Relaxed point defects in Mg3Sn3Ga6Al4P16 (P-43n)

Each is one defect in a periodic cell, named by the atoms that it adds and removes. Nearby atoms may have rearranged, and its site needn't be the most stable one. Unless it was free, the lattice is the bulk crystal's, which may come from another functional.

One interstitial Sn atom (Al8Ga12Mg6P32Sn7, charge +1, atomic moments summing to 0.5 μB), loosely relaxed in r2SCAN:
65
Lattice="11.2053 0 0 0 11.2053 0 0 0 11.2053" pbc="T T T"
Mg 5.623 2.767 0
Mg 5.677 8.476 0.13
Sn 1.406 4.324 1.232
P 1.527 7.073 1.211
P 1.383 1.332 1.42
P 7.156 1.348 1.383
P 9.787 4.047 1.353
P 4.045 9.837 1.424
P 9.797 9.757 1.387
P 4.267 4.215 1.55
P 6.99 6.946 1.589
Ga 11.183 11.132 2.737
Sn 5.604 0.004 2.818
Al 8.419 2.74 2.819
Al 2.811 8.341 2.782
Al 8.389 8.399 2.806
Al 2.9 2.728 2.914
Ga 5.617 5.572 2.943
Mg 11.115 5.778 2.966
P 1.372 9.733 4.042
P 9.847 1.353 4.08
P 7.021 4.156 4.22
P 4.203 6.983 4.221
P 6.986 9.67 4.195
P 4.267 1.509 4.295
P 1.547 4.209 4.274
P 9.61 7.06 4.307
Mg 2.753 11.184 5.539
Sn 11.19 2.784 5.64
Ga 8.323 5.565 5.6
Ga 5.616 8.33 5.582
Mg 8.399 11.188 5.596
Ga 5.608 2.891 5.663
Ga 2.899 5.603 5.652
Sn 0.005 8.408 5.66
P 7.055 7.014 6.944
P 4.236 9.733 6.89
P 6.972 1.512 6.985
P 9.66 4.219 6.997
P 1.545 6.976 7.027
P 1.375 1.344 7.133
P 4.193 4.206 7.07
P 9.814 9.821 7.147
Ga 5.677 5.646 8.255
Al 2.847 8.481 8.307
Al 2.786 2.736 8.434
Al 8.348 2.81 8.368
Mg 11.191 5.584 8.422
Al 8.413 8.395 8.401
Sn 5.593 11.186 8.404
Ga 11.201 11.169 8.472
P 4.556 7.354 9.449
P 9.655 1.277 9.71
P 6.961 4.231 9.66
P 4.07 1.353 9.843
P 1.268 3.943 9.812
P 9.811 7.122 9.822
P 1.411 9.785 9.782
P 7.116 9.779 9.804
Sn 3.256 5.726 10.737
Ga 10.996 2.474 11.087
Sn 8.365 5.615 11.188
Ga 0.007 8.454 11.182
Ga 8.437 11.12 11.193
Ga 2.717 11.176 11.195

P in place of one Mg atom (Al8Ga12Mg5P33Sn6, charge +3), relaxed in r2SCAN:
64
Lattice="11.2053 0 0 0 11.2053 0 0 0 11.2053" pbc="T T T"
Ga 2.709 0 -0.001
Sn 2.801 5.611 0.008
Ga 11.204 8.492 0.01
P 4.075 9.815 1.342
P 1.41 1.41 1.393
P 7.113 1.378 1.399
P 9.81 4.057 1.362
P 1.372 7.175 1.417
P 9.836 9.804 1.436
P 4.227 4.192 1.553
P 6.989 6.968 1.55
Ga 0.005 0.084 2.721
Al 2.75 2.804 2.806
Al 8.407 2.791 2.779
Mg 11.2 5.587 2.773
Al 2.874 8.413 2.781
Al 8.42 8.372 2.798
Sn 5.612 11.119 2.776
Ga 5.608 5.585 2.879
P 9.818 1.389 4.071
P 1.547 4.233 4.211
P 6.976 4.157 4.192
P 4.191 6.987 4.185
P 9.705 6.991 4.218
P 7.014 9.663 4.204
P 1.516 9.941 4.204
P 4.101 1.388 4.344
Sn 11.191 2.841 5.533
Ga 5.605 8.32 5.499
P 2.801 0.006 5.601
Ga 2.885 5.602 5.597
Ga 8.302 5.607 5.597
Mg 8.404 11.204 5.589
Ga 5.598 2.889 5.688
Sn 11.192 8.393 5.677
P 4.109 9.813 6.852
P 1.5 1.262 6.992
P 6.998 1.531 6.979
P 4.19 4.215 7.016
P 9.684 4.224 6.997
P 1.538 6.966 6.977
P 6.965 7.055 7.005
P 9.806 9.838 7.136
Ga 5.607 5.614 8.325
Sn 5.608 0.083 8.432
Al 2.864 2.793 8.415
Al 8.402 2.821 8.391
Mg 11.199 5.613 8.427
Al 2.746 8.392 8.381
Al 8.412 8.412 8.416
Ga 11.203 11.124 8.497
P 4.218 7.009 9.638
P 6.995 4.238 9.652
P 9.837 1.421 9.767
P 1.385 4.049 9.799
P 9.818 7.155 9.842
P 1.416 9.791 9.806
P 7.121 9.82 9.797
P 4.057 1.39 9.852
Ga 0.002 2.732 11.198
Mg 5.626 2.822 11.192
Sn 8.398 5.609 11.203
Mg 5.632 8.371 11.192
Ga 8.498 11.201 11.199

P in place of one Mg atom (Al8Ga12Mg5P33Sn6, charge +1), relaxed in r2SCAN:
64
Lattice="11.2053 0 0 0 11.2053 0 0 0 11.2053" pbc="T T T"
Ga 2.702 0.01 0.018
Mg 5.635 2.82 0.003
Mg 5.59 8.418 0.011
Ga 11.198 8.479 0.013
P 9.817 4.064 1.345
P 1.391 1.414 1.419
P 7.145 1.37 1.384
P 1.384 7.14 1.378
P 4.051 9.848 1.403
P 9.799 9.789 1.417
P 4.235 4.216 1.547
P 6.961 6.985 1.541
Ga 11.166 0.025 2.71
Sn 5.585 0.017 2.819
Al 2.783 2.845 2.798
Al 8.411 2.804 2.77
Mg 11.191 5.602 2.769
Al 2.781 8.43 2.802
Al 8.373 8.389 2.812
Ga 5.595 5.611 2.902
P 9.802 1.388 4.058
P 1.316 9.857 4.115
P 1.534 4.249 4.21
P 7.002 4.19 4.193
P 4.176 7.024 4.207
P 9.655 6.969 4.206
P 6.967 9.684 4.222
P 4.181 1.608 4.271
Sn 0.03 2.782 5.537
P 2.887 11.145 5.514
Mg 8.388 0.007 5.603
Ga 5.608 2.937 5.646
Ga 2.87 5.62 5.61
Ga 8.325 5.587 5.594
Ga 5.586 8.341 5.594
Sn 11.148 8.387 5.616
P 1.548 1.227 6.962
P 6.966 1.538 6.99
P 4.193 4.23 7.021
P 9.709 4.187 6.975
P 1.521 7.005 6.978
P 7.004 7.027 7.009
P 4.201 9.729 7.044
P 9.803 9.828 7.137
Ga 5.615 5.621 8.331
Al 2.868 2.747 8.381
Al 8.413 2.804 8.377
Mg 0.009 5.591 8.403
Al 2.788 8.388 8.41
Al 8.416 8.409 8.427
Sn 5.622 0.031 8.468
Ga 0.047 11.129 8.451
P 9.856 1.402 9.746
P 7.006 4.226 9.651
P 4.226 7.003 9.659
P 1.401 4.021 9.772
P 9.83 7.13 9.828
P 1.416 9.783 9.82
P 7.15 9.817 9.84
P 4.071 1.388 9.867
Ga 0.009 2.722 11.183
Sn 2.82 5.584 11.184
Sn 8.388 5.617 11.204
Ga 8.524 11.192 11.187

P in place of one Ga atom (Al8Ga11Mg6P33Sn6, charge +1, atomic moments summing to 0.5 μB), loosely relaxed in r2SCAN:
64
Lattice="11.2053 0 0 0 11.2053 0 0 0 11.2053" pbc="T T T"
Ga 8.478 0.001 -0.001
Mg 5.612 2.808 0.012
Sn 2.789 5.612 0.006
Mg 5.597 8.406 0.009
Ga 11.194 8.486 0.03
P 1.461 1.324 1.318
P 7.133 1.37 1.385
P 9.839 4.049 1.367
P 1.375 7.145 1.389
P 9.778 9.789 1.4
P 4.032 9.872 1.403
P 4.233 4.24 1.523
P 6.988 6.979 1.538
Ga 0.01 11.136 2.703
Sn 5.616 0.012 2.843
Al 2.872 2.805 2.793
Al 8.429 2.779 2.779
Mg 0.005 5.588 2.799
Al 2.783 8.398 2.806
Al 8.397 8.372 2.82
Ga 5.615 5.605 2.892
P 9.876 1.379 4.029
P 1.389 9.81 4.073
P 4.222 1.539 4.239
P 1.553 4.198 4.196
P 7.022 4.188 4.19
P 4.207 7.013 4.196
P 9.679 6.972 4.229
P 7 9.66 4.226
Mg 8.427 0.008 5.587
Sn 0.007 2.813 5.592
Ga 5.605 2.899 5.606
Ga 2.901 5.599 5.591
Ga 8.313 5.605 5.605
Ga 5.614 8.32 5.606
Sn 11.194 8.41 5.608
Mg 2.803 11.199 5.602
P 6.957 1.524 6.993
P 4.203 4.203 7.015
P 9.662 4.218 6.972
P 1.539 6.999 6.974
P 7.012 7.015 7.017
P 4.227 9.671 6.987
P 1.383 1.39 7.129
P 9.834 9.839 7.148
Ga 5.604 5.611 8.325
Al 2.765 2.823 8.395
Al 8.38 2.815 8.376
Mg 11.204 5.606 8.377
Al 2.841 8.386 8.39
Al 8.424 8.422 8.413
Sn 5.592 11.186 8.426
Ga 11.183 0.053 8.477
P 6.979 4.219 9.661
P 4.218 6.982 9.684
P 9.777 1.419 9.795
P 1.38 4.087 9.814
P 9.843 7.146 9.817
P 7.138 9.818 9.834
P 1.391 9.852 9.823
P 3.999 1.396 9.856
Ga 0.003 2.721 11.151
Sn 8.413 5.601 11.192
P 2.74 11.194 11.171

P in place of one Al atom (Al7Ga12Mg6P33Sn6, charge +1, atomic moments summing to 0.5 μB), loosely relaxed in r2SCAN:
64
Lattice="11.2053 0 0 0 11.2053 0 0 0 11.2053" pbc="T T T"
Mg 5.602 2.78 0.003
Sn 2.751 5.583 0.037
P 1.28 1.33 1.333
P 7.147 1.382 1.38
P 9.809 4.067 1.365
P 1.371 7.155 1.397
P 4.051 9.847 1.372
P 9.759 9.771 1.383
P 6.96 6.978 1.526
P 4.23 4.212 1.649
Ga 11.155 11.157 2.698
Sn 5.585 0.024 2.771
Al 8.424 2.79 2.787
Mg 0.015 5.576 2.768
Al 2.793 8.43 2.789
Al 8.374 8.377 2.799
P 2.928 2.874 2.88
Ga 5.646 5.642 2.952
P 9.83 1.374 4.054
P 1.375 9.832 4.053
P 4.218 1.661 4.227
P 1.661 4.181 4.171
P 7.041 4.205 4.21
P 4.204 7.036 4.203
P 9.686 6.975 4.213
P 6.962 9.691 4.206
Mg 2.787 0.011 5.582
Sn 0.024 2.759 5.581
Ga 2.948 5.626 5.619
Ga 8.339 5.619 5.613
Ga 5.61 8.343 5.613
Sn 11.203 8.417 5.593
Mg 8.406 11.201 5.59
Ga 5.644 2.953 5.651
P 6.97 1.52 6.972
P 4.206 4.213 7.04
P 9.702 4.219 6.954
P 1.53 6.971 6.953
P 7.013 7.022 7.01
P 4.218 9.682 6.982
P 1.39 1.376 7.142
P 9.82 9.824 7.129
Ga 5.618 5.617 8.341
Sn 5.588 0.007 8.419
Al 2.792 2.79 8.424
Al 8.395 2.803 8.359
Mg 0.017 5.589 8.402
Al 2.816 8.366 8.383
Al 8.423 8.415 8.413
Ga 11.195 11.193 8.482
P 6.988 4.214 9.666
P 4.205 6.949 9.703
P 4.049 1.383 9.839
P 9.771 1.393 9.767
P 1.376 4.046 9.84
P 9.825 7.122 9.817
P 1.396 9.774 9.776
P 7.126 9.816 9.81
Ga 11.146 2.704 11.173
Sn 8.394 5.608 11.2
Mg 5.59 8.41 11.201
Ga 11.191 8.483 11.194
Ga 2.685 11.195 11.182
Ga 8.471 11.194 11.185

Mg in place of one P atom (Al8Ga12Mg7P31Sn6, charge +1), loosely relaxed in r2SCAN:
64
Lattice="11.2053 0 0 0 11.2053 0 0 0 11.2053" pbc="T T T"
Sn 8.395 5.606 0.002
Mg 5.368 3.061 0.126
P 7.067 1.461 1.337
P 1.606 6.961 1.269
P 4.101 9.841 1.348
P 1.398 1.407 1.39
P 9.819 4.055 1.359
P 9.8 9.778 1.397
P 6.945 6.949 1.544
Mg 3.122 5.357 2.556
Mg 11.202 5.609 2.732
Al 2.83 8.42 2.728
Ga 11.2 11.179 2.716
Al 8.426 2.765 2.771
Al 8.395 8.36 2.804
Sn 5.641 11.193 2.769
Al 2.71 2.56 3.005
Ga 5.714 5.53 2.975
P 1.389 9.778 4.009
P 9.834 1.368 4.055
P 7.076 4.144 4.25
P 1.539 4.184 4.248
P 4.249 7.044 4.239
P 9.694 6.96 4.198
P 7.016 9.675 4.196
P 4.301 1.485 4.26
Mg 8.399 0.007 5.611
Ga 8.345 5.619 5.606
Sn 11.185 8.425 5.573
Mg 2.799 11.149 5.553
Sn 11.11 2.785 5.672
Ga 5.628 2.886 5.657
Ga 2.917 5.614 5.67
Ga 5.646 8.414 5.659
P 1.524 7.023 6.944
P 6.987 1.529 7.024
P 4.212 4.187 7.029
P 9.621 4.248 7.038
P 7.053 7.041 6.986
P 4.245 9.746 7.012
P 1.371 1.323 7.077
P 9.825 9.831 7.135
Ga 5.643 5.652 8.281
Al 2.811 8.424 8.345
Al 2.735 2.752 8.373
Al 8.349 2.823 8.449
Mg 11.191 5.662 8.367
Al 8.429 8.436 8.427
Sn 5.594 0.059 8.486
Ga 11.192 11.203 8.494
P 4.23 7.024 9.549
P 1.291 4.05 9.689
P 6.922 4.247 9.715
P 9.792 1.408 9.807
P 9.824 7.141 9.844
P 1.416 9.796 9.793
P 7.129 9.823 9.839
P 4.03 1.457 9.88
Sn 3.123 5.243 10.913
Ga 2.723 0 11.195
Ga 8.461 0.017 11.196
Ga 0.004 2.745 11.163
Ga 0.048 8.448 11.203
Mg 5.585 8.355 11.169

Mg in place of one P atom (Al8Ga12Mg7P31Sn6, charge +3), relaxed in r2SCAN:
64
Lattice="11.2053 0 0 0 11.2053 0 0 0 11.2053" pbc="T T T"
P 1.343 1.344 1.343
P 9.825 4.049 1.349
P 1.476 7.052 1.326
P 4.089 9.838 1.338
P 7.124 1.387 1.365
P 9.79 9.795 1.38
P 7.023 7.036 1.479
Al 8.438 2.767 2.748
Mg 3.047 5.41 2.659
Al 2.782 8.478 2.718
Ga 11.174 11.156 2.712
Mg 11.135 5.612 2.758
Al 8.43 8.417 2.808
Sn 5.624 11.176 2.763
Al 2.525 2.43 3.026
Ga 5.975 5.864 3.125
P 9.82 1.364 4.043
P 1.383 9.813 4.038
P 4.29 1.553 4.182
P 1.514 4.184 4.24
P 7.057 4.156 4.212
P 4.202 7.03 4.211
P 9.682 6.995 4.214
P 6.992 9.667 4.199
Ga 5.601 2.91 5.642
Ga 8.364 5.63 5.615
Sn 11.195 8.433 5.59
Mg 2.828 11.179 5.56
Mg 8.398 11.199 5.601
Sn 11.104 2.733 5.67
Ga 2.891 5.588 5.7
Ga 5.687 8.408 5.688
P 6.979 1.542 6.972
P 4.207 4.188 7.032
P 9.661 4.245 7.018
P 1.528 7.011 6.951
P 7.035 7.001 7.008
P 4.231 9.694 7.011
P 1.388 1.337 7.094
P 9.824 9.832 7.131
Ga 5.625 5.613 8.311
Sn 5.617 0.035 8.429
Al 2.766 2.757 8.379
Al 8.367 2.807 8.408
Mg 0.03 5.637 8.398
Al 2.801 8.386 8.382
Al 8.436 8.422 8.411
Ga 11.2 11.191 8.483
P 4.232 6.969 9.626
P 6.958 4.234 9.69
P 4.028 1.398 9.831
P 9.799 1.407 9.776
P 1.376 4.043 9.774
P 9.833 7.131 9.823
P 1.407 9.777 9.788
P 7.144 9.827 9.802
Sn 2.951 5.435 11.111
Mg 5.589 8.411 11.143
Ga 8.482 0.003 11.165
Ga 11.185 2.73 11.153
Mg 5.594 2.78 11.172
Sn 8.429 5.587 11.181
Ga 11.201 8.479 11.193
Ga 2.72 11.177 11.17

Mg in place of one P atom (Al8Ga12Mg7P31Sn6, charge +5), relaxed in r2SCAN:
64
Lattice="11.2053 0 0 0 11.2053 0 0 0 11.2053" pbc="T T T"
Sn 2.805 5.642 0.037
Mg 5.565 8.417 0.01
P 9.745 9.718 1.324
P 7.133 1.361 1.366
P 9.753 4.121 1.359
P 1.375 7.16 1.361
P 4.008 9.884 1.423
P 4.321 4.267 1.485
P 6.975 7.005 1.536
Mg 0.27 2.787 2.568
Sn 5.617 0.021 2.788
Al 8.308 2.793 2.765
Mg 11.146 5.79 2.795
Al 2.79 8.37 2.771
Al 8.363 8.368 2.823
Ga 5.675 5.624 2.895
Ga 10.905 10.719 3.004
Al 3.338 3.236 3.25
P 9.935 1.431 3.978
P 1.408 9.733 4.131
P 1.471 4.244 4.216
P 7.023 4.193 4.222
P 4.233 7.018 4.163
P 6.972 9.679 4.181
P 4.28 1.486 4.319
P 9.624 7.009 4.273
Ga 8.302 5.611 5.631
Ga 2.989 5.69 5.637
Ga 5.626 8.329 5.594
Mg 2.8 11.171 5.631
Mg 8.399 11.164 5.566
Ga 5.651 2.891 5.664
Sn 11.179 8.347 5.686
Sn 0.01 2.803 5.765
P 7.019 1.507 6.944
P 4.204 4.195 7.012
P 9.653 4.242 7.017
P 1.54 6.914 6.987
P 6.998 7.015 7.008
P 4.234 9.641 6.966
P 9.816 9.844 7.128
P 1.402 1.341 7.157
Ga 5.605 5.622 8.324
Al 2.845 8.331 8.343
Sn 5.668 11.146 8.344
Al 2.831 2.739 8.372
Al 8.345 2.809 8.35
Mg 0.07 5.516 8.44
Al 8.424 8.404 8.388
Ga 11.202 11.192 8.457
P 9.708 1.34 9.722
P 6.971 4.211 9.651
P 4.213 6.965 9.681
P 1.375 9.729 9.708
P 4.14 1.357 9.767
P 9.872 7.115 9.767
P 7.138 9.779 9.821
P 1.485 3.953 9.92
Ga 10.825 3 10.788
Ga 3.013 10.875 10.83
Sn 8.308 5.728 11.095
Mg 5.637 2.763 11.179
Ga 0.016 8.446 11.162
Ga 8.42 11.183 11.194

Mg in place of one P atom (Al8Ga12Mg7P31Sn6, charge -1), loosely relaxed in r2SCAN:
64
Lattice="11.2053 0 0 0 11.2053 0 0 0 11.2053" pbc="T T T"
Mg 5.563 2.751 0.028
Sn 8.306 5.63 0.014
Sn 2.796 5.584 0.097
Ga 2.471 10.902 0.182
Ga 10.735 2.41 0.257
Mg 2.167 2.187 0.625
P 9.858 9.888 1.334
P 7.119 1.345 1.402
P 9.688 4.129 1.416
P 1.361 7.142 1.416
P 4.111 9.72 1.421
P 4.292 4.264 1.63
P 7.002 7.084 1.569
Ga 0.25 0.512 2.016
Al 8.377 2.791 2.842
Mg 0.012 5.56 2.809
Al 8.476 8.481 2.805
Sn 5.566 11.2 2.83
Ga 5.662 5.685 2.931
Al 2.796 8.402 2.857
Al 2.862 2.878 3.02
P 9.976 1.4 3.908
P 1.382 9.948 3.908
P 7.011 4.219 4.25
P 9.705 7.016 4.21
P 7.008 9.691 4.228
P 4.275 1.544 4.328
P 1.545 4.289 4.325
P 4.191 6.991 4.274
Mg 8.51 0.055 5.494
Sn 0.061 8.491 5.516
Sn 11.199 2.799 5.595
Ga 8.363 5.628 5.612
Ga 5.619 8.34 5.615
Mg 2.78 11.171 5.578
Ga 5.621 2.895 5.667
Ga 2.881 5.601 5.709
P 7.013 1.51 6.951
P 9.686 4.227 7.007
P 1.497 6.986 7.001
P 7.005 6.995 7.012
P 4.214 9.66 7.001
P 4.184 4.159 7.097
P 9.816 9.82 7.089
P 1.364 1.36 7.152
Ga 5.6 5.585 8.347
Sn 5.588 0.014 8.411
Al 8.35 2.821 8.357
Al 2.803 8.346 8.379
Al 8.435 8.388 8.378
Al 2.772 2.712 8.493
Mg 0.051 5.502 8.488
Ga 11.187 11.162 8.482
P 9.65 1.337 9.702
P 6.94 4.187 9.689
P 4.174 6.923 9.684
P 1.351 9.656 9.732
P 9.794 7.063 9.813
P 7.088 9.747 9.771
P 3.963 1.25 9.935
P 1.352 3.871 10.059
Mg 5.577 8.357 11.18
Ga 11.148 8.431 11.187
Ga 8.397 11.128 11.156

Mg in place of one P atom (Al8Ga12Mg7P31Sn6, charge -3), loosely relaxed in r2SCAN:
64
Lattice="11.2053 0 0 0 11.2053 0 0 0 11.2053" pbc="T T T"
Sn 8.305 5.629 0.091
Ga 2.116 0.803 0.857
P 9.92 3.951 1.198
P 1.41 7.117 1.342
P 7.16 1.34 1.359
P 9.774 9.69 1.352
P 3.913 9.995 1.422
P 4.331 4.246 1.496
P 6.827 7.141 1.495
Mg 0.414 2.377 2.437
Ga 0.254 10.958 2.457
Al 3.052 2.655 2.694
Al 8.476 2.776 2.712
Mg 0.041 5.536 2.711
Al 2.864 8.384 2.767
Al 8.373 8.363 2.772
Sn 5.634 11.123 2.799
Ga 5.623 5.656 2.86
P 9.89 1.346 4.025
P 1.638 4.123 4.147
P 7.061 4.21 4.114
P 9.693 6.922 4.148
P 1.393 9.683 4.089
P 4.206 6.977 4.216
P 7.039 9.635 4.25
P 4.365 1.513 4.271
Mg 2.827 11.169 5.539
Sn 0.037 2.793 5.626
Ga 5.72 2.892 5.585
Ga 2.877 5.575 5.612
Ga 8.345 5.587 5.558
Sn 0.003 8.308 5.604
Ga 5.596 8.324 5.62
Mg 8.469 11.186 5.57
P 7.086 1.528 6.924
P 4.248 4.173 6.966
P 9.702 4.243 6.972
P 1.551 6.941 7.006
P 7.023 6.982 6.978
P 4.235 9.683 7.004
P 1.418 1.343 7.119
P 9.821 9.764 7.095
Ga 5.611 5.589 8.312
Sn 5.553 0.141 8.418
Al 2.905 2.731 8.41
Al 8.429 2.804 8.365
Mg 0 5.606 8.435
Al 2.754 8.431 8.413
Al 8.392 8.403 8.407
Ga 0.052 11.083 8.468
P 7.004 4.214 9.647
P 4.219 6.988 9.64
P 9.819 1.349 9.691
P 1.444 4.055 9.722
P 9.743 7.085 9.821
P 7.103 9.847 9.771
P 3.934 1.294 9.914
P 1.456 9.823 9.854
Ga 0.262 2.442 11.037
Mg 5.586 2.722 11.104
Ga 0.013 8.452 11.087
Sn 2.827 5.561 11.172
Mg 5.424 8.591 11.188
Ga 8.515 11.172 11.152

Mg in place of one P atom (Al8Ga12Mg7P31Sn6, charge +2, atomic moments summing to 0.5 μB), loosely relaxed in r2SCAN:
64
Lattice="11.2053 0 0 0 11.2053 0 0 0 11.2053" pbc="T T T"
Mg 5.456 2.947 0.071
P 7.089 1.429 1.346
P 1.547 7.004 1.295
P 4.095 9.841 1.338
P 1.37 1.375 1.368
P 9.821 4.052 1.352
P 9.795 9.788 1.396
P 6.981 6.993 1.512
Mg 3.106 5.381 2.614
Mg 11.174 5.608 2.74
Al 2.81 8.449 2.722
Ga 11.19 11.17 2.72
Al 8.429 2.767 2.758
Al 8.412 8.384 2.808
Sn 5.636 11.181 2.763
Al 2.614 2.49 3.019
Ga 5.826 5.683 3.031
P 9.824 1.367 4.048
P 1.388 9.791 4.022
P 4.297 1.51 4.224
P 7.069 4.149 4.235
P 1.529 4.187 4.243
P 4.228 7.047 4.23
P 9.692 6.972 4.203
P 7.006 9.67 4.199
Mg 8.398 0.001 5.607
Ga 5.613 2.897 5.646
Ga 8.356 5.624 5.609
Sn 11.188 8.426 5.58
Mg 2.811 11.159 5.558
Sn 11.108 2.758 5.668
Ga 2.909 5.604 5.682
Ga 5.668 8.41 5.674
P 1.528 7.017 6.945
P 6.984 1.538 6.998
P 4.208 4.186 7.029
P 9.644 4.247 7.028
P 7.047 7.019 6.997
P 4.24 9.723 7.016
P 1.379 1.327 7.084
P 9.824 9.831 7.133
Ga 5.636 5.628 8.292
Al 2.75 2.751 8.373
Al 8.358 2.816 8.429
Mg 0.009 5.654 8.382
Al 2.807 8.405 8.361
Al 8.432 8.431 8.42
Sn 5.608 0.052 8.461
Ga 11.195 11.197 8.488
P 4.232 6.993 9.582
P 1.331 4.044 9.727
P 6.935 4.238 9.705
P 9.793 1.408 9.791
P 9.826 7.136 9.834
P 1.413 9.787 9.789
P 7.139 9.829 9.823
P 4.031 1.434 9.858
Sn 3.036 5.338 11.019
Ga 8.472 0.013 11.184
Ga 11.196 2.734 11.159
Sn 8.409 5.597 11.194
Mg 5.588 8.383 11.153
Ga 0.018 8.467 11.198
Ga 2.721 11.195 11.179

Mg in place of one P atom (Al8Ga12Mg7P31Sn6, charge +4, atomic moments summing to 0.3 μB), relaxed in r2SCAN:
64
Lattice="11.2053 0 0 0 11.2053 0 0 0 11.2053" pbc="T T T"
Sn 2.8 5.629 0.022
Mg 5.579 8.409 0.004
P 9.751 9.746 1.344
P 7.143 1.365 1.373
P 9.773 4.1 1.356
P 1.373 7.146 1.368
P 4.027 9.865 1.42
P 4.313 4.269 1.49
P 6.98 7.007 1.538
Mg 0.352 2.611 2.491
Sn 5.624 0.017 2.793
Al 8.33 2.806 2.771
Mg 11.157 5.726 2.794
Al 2.781 8.377 2.776
Al 8.375 8.374 2.826
Ga 5.662 5.633 2.9
Ga 10.966 10.86 2.932
Al 3.248 3.132 3.154
P 9.873 1.438 4.036
P 1.401 9.774 4.102
P 1.48 4.223 4.218
P 7.018 4.203 4.217
P 4.213 7.014 4.173
P 6.971 9.671 4.192
P 4.293 1.49 4.319
P 9.642 6.999 4.255
Ga 8.304 5.618 5.621
Ga 2.947 5.665 5.626
Ga 5.613 8.325 5.596
Mg 2.802 11.177 5.623
Mg 8.39 11.17 5.582
Sn 0.003 2.809 5.748
Ga 5.655 2.901 5.663
Sn 11.179 8.374 5.653
P 7.012 1.514 6.97
P 4.201 4.2 7.008
P 9.644 4.244 7.01
P 1.531 6.943 6.973
P 6.995 7.013 7.006
P 4.229 9.646 6.973
P 9.814 9.838 7.131
P 1.399 1.346 7.154
Ga 5.603 5.617 8.326
Al 2.838 8.335 8.35
Al 2.821 2.755 8.375
Al 8.362 2.814 8.371
Mg 0.028 5.565 8.416
Al 8.415 8.406 8.394
Sn 5.649 11.158 8.359
Ga 11.202 11.189 8.46
P 9.739 1.348 9.741
P 6.975 4.214 9.66
P 4.214 6.968 9.681
P 1.373 9.729 9.727
P 4.117 1.37 9.783
P 1.454 4.02 9.844
P 9.85 7.13 9.792
P 7.134 9.793 9.82
Ga 10.948 2.912 10.882
Ga 2.995 10.892 10.865
Sn 8.33 5.696 11.129
Mg 5.637 2.767 11.187
Ga 0.005 8.454 11.189
Ga 8.436 11.189 11.19

Mg in place of one P atom (Al8Ga12Mg7P31Sn6, charge -2, atomic moments summing to 0.5 μB), loosely relaxed in r2SCAN:
64
Lattice="11.2053 0 0 0 11.2053 0 0 0 11.2053" pbc="T T T"
Sn 8.323 5.645 0.025
Mg 5.431 8.562 0.004
Ga 2.165 0.795 0.998
P 9.867 3.999 1.212
P 1.412 7.126 1.341
P 9.779 9.684 1.335
P 7.156 1.334 1.362
P 3.906 10.01 1.421
P 4.346 4.257 1.484
P 6.882 7.104 1.493
Mg 0.435 2.408 2.395
Ga 0.252 10.921 2.45
Al 3.124 2.67 2.714
Al 8.458 2.779 2.71
Mg 0.029 5.567 2.713
Al 2.856 8.391 2.769
Al 8.397 8.357 2.779
Sn 5.634 11.124 2.805
Ga 5.65 5.64 2.858
P 9.937 1.337 3.956
P 1.628 4.103 4.114
P 7.057 4.19 4.14
P 1.395 9.687 4.097
P 9.696 6.922 4.169
P 4.227 6.986 4.193
P 7.042 9.63 4.237
P 4.372 1.496 4.293
Mg 8.46 0.006 5.55
Sn 0.044 2.771 5.611
Ga 5.706 2.884 5.612
Ga 2.892 5.585 5.576
Ga 8.339 5.584 5.568
Ga 5.602 8.328 5.621
Sn 11.198 8.325 5.613
Mg 2.826 11.161 5.554
P 7.035 1.501 6.972
P 4.228 4.18 6.962
P 9.692 4.208 6.953
P 1.545 6.928 6.979
P 7.018 6.983 6.983
P 4.224 9.667 7.012
P 1.419 1.341 7.122
P 9.813 9.793 7.092
Ga 5.599 5.594 8.31
Al 2.881 2.747 8.406
Al 8.422 2.783 8.364
Mg 11.196 5.591 8.4
Al 2.746 8.409 8.41
Al 8.386 8.42 8.396
Sn 5.511 0.098 8.464
Ga 0.06 11.079 8.474
P 7.006 4.21 9.634
P 4.214 6.985 9.649
P 9.814 1.34 9.69
P 1.426 4.065 9.721
P 9.768 7.103 9.792
P 7.094 9.835 9.793
P 3.922 1.345 9.938
P 1.473 9.824 9.85
Ga 0.202 2.49 11.026
Mg 5.607 2.734 11.114
Ga 0.033 8.46 11.076
Sn 2.817 5.564 11.173
Ga 8.511 11.174 11.156

Ga in place of one P atom (Al8Ga13Mg6P31Sn6, charge -2), relaxed in r2SCAN:
64
Lattice="11.2053 0 0 0 11.2053 0 0 0 11.2053" pbc="T T T"
Ga 2.661 0.025 0.047
Sn 8.354 5.62 0.028
P 9.794 4.072 1.321
P 7.127 1.366 1.382
P 1.373 7.134 1.375
P 4.085 9.793 1.393
P 9.758 9.777 1.41
Ga 1.424 1.46 1.475
P 4.262 4.266 1.548
P 6.944 7.033 1.541
Ga 0.008 0.001 2.688
Al 2.86 2.836 2.84
Al 8.431 2.791 2.769
Mg 0.012 5.544 2.77
Al 2.785 8.411 2.796
Al 8.39 8.385 2.804
Sn 5.585 11.199 2.814
Ga 5.599 5.649 2.887
P 9.795 1.388 4.087
P 1.343 9.777 4.079
P 7.018 4.218 4.168
P 4.178 7.008 4.226
P 9.682 6.959 4.206
P 6.991 9.663 4.226
P 4.268 1.562 4.267
P 1.568 4.246 4.256
Sn 0 2.809 5.586
Ga 5.655 2.893 5.6
Ga 2.877 5.598 5.648
Ga 8.321 5.605 5.591
Ga 5.594 8.331 5.605
Sn 0.014 8.365 5.611
Mg 2.787 11.198 5.558
Mg 8.425 11.191 5.596
P 7.027 1.54 6.956
P 4.226 4.184 7.013
P 9.675 4.242 6.98
P 1.547 6.98 7.016
P 7.011 7.017 7.004
P 4.222 9.684 6.982
P 1.375 1.376 7.122
P 9.833 9.802 7.129
Ga 5.608 5.601 8.324
Sn 5.605 0.048 8.378
Al 2.806 2.776 8.413
Al 8.405 2.813 8.377
Mg 0.001 5.608 8.416
Al 2.81 8.4 8.397
Al 8.42 8.418 8.415
Ga 11.203 11.196 8.493
P 6.982 4.218 9.663
P 4.221 6.979 9.668
P 4.064 1.352 9.811
P 9.777 1.415 9.764
P 1.392 4.079 9.781
P 9.798 7.127 9.836
P 1.416 9.777 9.784
P 7.124 9.838 9.789
Ga 0.023 2.679 11.204
Mg 5.578 2.786 11.196
Sn 2.793 5.586 11.204
Mg 5.596 8.426 11.185
Ga 11.192 8.499 11.201
Ga 8.487 11.203 11.19
